Relaxed crystal structures

K2Pt (P63/mmc), relaxed in r2SCAN:
{"group": "P6_3/mmc", "cell": {"a": 5.382, "c": 7.111}, "sites": [["K", "2a", 0, 0, 0], ["K", "2d", "1/3", "2/3", 0.75], ["Pt", "2c", "1/3", "2/3", 0.25]]}

KInTe (P63/mmc), relaxed in r2SCAN:
{"group": "P6_3/mmc", "cell": {"a": 5.71, "c": 7.402}, "sites": [["K", "2a", 0, 0, 0], ["In", "2c", "1/3", "2/3", 0.25], ["Te", "2d", "1/3", "2/3", 0.75]]}

KPbSb (P63/mmc), relaxed in r2SCAN:
{"group": "P6_3/mmc", "cell": {"a": 5.648, "c": 7.1}, "sites": [["K", "2a", 0, 0, 0], ["Pb", "2c", "1/3", "2/3", 0.25], ["Sb", "2d", "1/3", "2/3", 0.75]]}

KTlTe (P63/mmc), relaxed in r2SCAN:
{"group": "P6_3/mmc", "cell": {"a": 5.809, "c": 7.215}, "sites": [["Tl", "2a", 0, 0, 0], ["K", "2c", "1/3", "2/3", 0.25], ["Te", "2d", "1/3", "2/3", 0.75]]}

KBaSb (P63/mmc), relaxed in BEEF-vdW:
{"group": "P6_3/mmc", "cell": {"a": 6.094, "c": 7.55}, "sites": [["K", "2a", 0, 0, 0], ["Ba", "2c", "1/3", "2/3", 0.25], ["Sb", "2d", "1/3", "2/3", 0.75]]}

K2TlSb (P63/mmc), relaxed in r2SCAN:
{"group": "P6_3/mmc", "cell": {"a": 5.739, "c": 10.802}, "sites": [["Tl", "2b", 0, 0, 0.25], ["K", "4f", "1/3", "2/3", 0.5848], ["Sb", "2c", "1/3", "2/3", 0.25]]}

KAu (P63/mmc), relaxed in BEEF-vdW:
{"group": "P6_3/mmc", "cell": {"a": 5.547, "c": 5.535}, "sites": [["Au", "2a", 0, 0, 0], ["K", "2c", "1/3", "2/3", 0.25]]}

KPbAs (P63/mmc), relaxed in r2SCAN:
{"group": "P6_3/mmc", "cell": {"a": 5.374, "c": 6.846}, "sites": [["K", "2a", 0, 0, 0], ["Pb", "2c", "1/3", "2/3", 0.25], ["As", "2d", "1/3", "2/3", 0.75]]}
